Relaxed surfaces of Zn2SiSe4 (I-4)

Miller indices refer to the conventional cell with roughly a = 5.5 Å, c = 10.8 Å. A slab's termination, or an adsorbate's site, needn't be the most stable one. Unless it was free, the lattice is the bulk crystal's, which may come from another functional.

A (001) slab (24 Se, 6 Si and 12 Zn atoms), relaxed in r2SCAN with the first 16 atoms held:
42
Lattice="7.6801 0 0 0 7.6801 0 0 0 30.5251" pbc="T T F"
Zn 5.76 1.92 12.498
Zn 1.92 5.76 12.498
Se 3.715 1.804 13.852
Se 0.125 2.036 13.852
Se 7.555 5.644 13.852
Se 3.965 5.876 13.852
Zn 0 0 15.263
Si 3.84 0 15.263
Si 0 3.84 15.263
Zn 3.84 3.84 15.263
Se 5.644 0.125 16.673
Se 5.876 3.715 16.673
Se 1.804 3.965 16.673
Se 2.036 7.555 16.673
Zn 1.92 1.92 18.027
Zn 5.76 5.76 18.027
Se 0.017 1.752 8.247
Se 3.823 2.088 8.247
Zn 5.76 5.76 8.155
Se 3.539 5.662 8.366
Se 0.301 5.859 8.366
Si 0.053 0.119 9.735
Si 3.787 3.721 9.735
Zn 3.818 0.206 9.755
Zn 0.022 3.634 9.755
Se 5.627 3.974 11.12
Se 5.894 7.546 11.12
Se 1.816 0.149 11.203
Se 2.024 3.691 11.203
Se 3.69 5.656 19.321
Se 0.15 5.864 19.321
Se 7.545 1.786 19.404
Se 3.975 2.054 19.404
Zn 0.205 3.863 20.769
Si 3.72 3.893 20.789
Si 0.12 7.627 20.789
Zn 3.635 7.657 20.769
Se 5.661 4.141 22.158
Se 5.859 7.379 22.158
Se 2.087 3.857 22.277
Se 1.753 7.663 22.277
Zn 5.76 1.92 22.369

A (001) slab (16 Se, 4 Si and 8 Zn atoms), relaxed in r2SCAN:
28
Lattice="5.4306 0 0 0 11.0567 0 0 0 24.8141" pbc="T T F"
Zn 0 10.665 6.841
Se 1.66 1.131 6.988
Se 3.77 9.141 6.988
Si 2.715 10.664 8.304
Se 4.109 1.035 9.474
Se 1.321 9.238 9.475
Se 1.153 3.811 9.57
Se 4.277 6.465 9.573
Zn 2.65 2.489 10.849
Si 5.43 5.137 10.92
Zn 2.776 7.783 10.85
Zn 5.43 10.665 10.94
Se 1.425 0.962 12.433
Se 4.141 3.781 12.379
Se 1.29 6.491 12.381
Se 4.005 9.309 12.435
Zn 2.716 5.137 13.874
Si 2.716 10.665 13.894
Zn 5.37 2.255 13.964
Zn 0.065 8.017 13.965
Se 3.869 0.937 15.241
Se 1.562 9.34 15.244
Se 1.395 3.71 15.339
Se 4.037 6.563 15.34
Si 0 5.136 16.51
Se 4.376 3.612 17.826
Se 1.055 6.659 17.826
Zn 2.716 5.136 17.973

A (001) slab (24 Se, 6 Si and 12 Zn atoms), relaxed in r2SCAN with the first 14 atoms held:
42
Lattice="5.4306 0 0 0 10.8613 0 0 0 29.171" pbc="T T F"
Zn 2.715 0 12.498
Zn 2.715 5.431 12.498
Se 4.079 1.528 13.852
Se 1.351 3.903 13.852
Se 4.079 6.958 13.852
Se 1.351 9.334 13.852
Zn 0 0 15.263
Si 2.715 2.715 15.263
Zn 0 5.431 15.263
Si 2.715 8.146 15.263
Se 1.528 1.351 16.673
Se 3.903 4.079 16.673
Se 1.528 6.782 16.673
Se 3.903 9.51 16.673
Zn 3.789 3.551 5.813
Zn 0.004 8.145 8.145
Se 4.17 1.261 8.263
Se 1.268 4.177 8.257
Se 3.928 6.48 8.346
Se 1.504 9.815 8.347
Zn 2.715 2.717 9.612
Si 5.386 0.15 9.748
Si 0.044 5.275 9.743
Zn 2.717 8.147 9.858
Se 1.223 1.408 11.166
Se 4.209 4.023 11.167
Se 1.125 6.779 11.157
Se 4.308 9.508 11.165
Zn 0 2.715 18
Zn 0 8.146 18.089
Se 3.954 1.149 19.197
Se 1.476 4.281 19.196
Se 4.154 6.603 19.56
Se 1.277 9.689 19.56
Zn 2.715 2.715 20.573
Si 5.158 0.017 20.78
Si 0.273 5.414 20.78
Zn 2.716 8.146 21.051
Se 0.823 1.814 22.066
Se 4.608 3.617 22.065
Se 1.505 6.42 22.325
Se 3.927 9.87 22.325

A (112) slab (16 Se, 4 Si and 8 Zn atoms), relaxed in r2SCAN with the first 10 atoms held:
28
Lattice="6.7312 0 0 0 7.6801 0 0 0 26.5948" pbc="T T F"
Zn 2.35 0 11.031
Zn 5.715 1.92 11.031
Si 2.35 3.84 11.031
Se 2.479 3.715 13.317
Se 5.803 5.876 13.278
Se 2.347 0.125 13.507
Se 5.661 1.804 13.482
Si 0.159 0 14.185
Zn 0.159 3.84 14.185
Zn 3.525 5.76 14.185
Se 3.582 1.731 6.825
Se 3.577 5.827 6.946
Se 0.035 0.098 6.995
Si 4.691 0.044 7.842
Zn 4.04 3.676 8.027
Zn 1.485 6.283 8.03
Se 1.267 2.055 10.076
Se 4.671 7.572 10.157
Se 1.102 5.645 10.325
Se 4.538 3.985 10.373
Se 3.614 2.115 16.485
Se 0.298 7.584 16.494
Se 0.121 4.095 16.627
Se 3.427 5.651 16.661
Zn 4.63 0.001 16.828
Zn 1.27 2.078 16.854
Si 4.721 3.892 17.624
Se 4.822 3.883 19.717

A (103) slab (16 Se, 4 Si and 8 Zn atoms), relaxed in r2SCAN with the first 12 atoms held:
28
Lattice="5.4306 0 0 -2.7153 9.8448 0 0 0 25.3234" pbc="T T F"
Si 2.715 3.962 10.42
Se 1.351 5.737 10.92
Zn 2.715 7.761 11.183
Se 1.188 9.65 11.537
Zn 0 1.715 11.945
Se 4.079 3.771 12.254
Se -1.188 7.393 13.069
Si 0 9.313 13.47
Se 1.351 1.243 13.97
Zn 2.715 3.268 14.232
Se 1.188 5.157 14.587
Zn 2.715 7.067 14.995
Se 1.333 6.707 6.872
Se 4.311 0.535 7.162
Si 2.346 8.412 7.759
Se 3.873 4.282 8.419
Zn -0.236 2.269 8.543
Zn 0.012 6.143 8.896
Se -1.358 8.31 9.169
Se 1.594 1.984 10.004
Se 1.381 9.142 15.258
Se 4.238 2.9 16.096
Si -0.001 4.837 16.581
Se -1.394 6.641 16.997
Zn -0.292 8.813 17.019
Zn 2.308 2.577 17.67
Se 1.489 0.535 18.358
Se 1.185 4.57 18.413
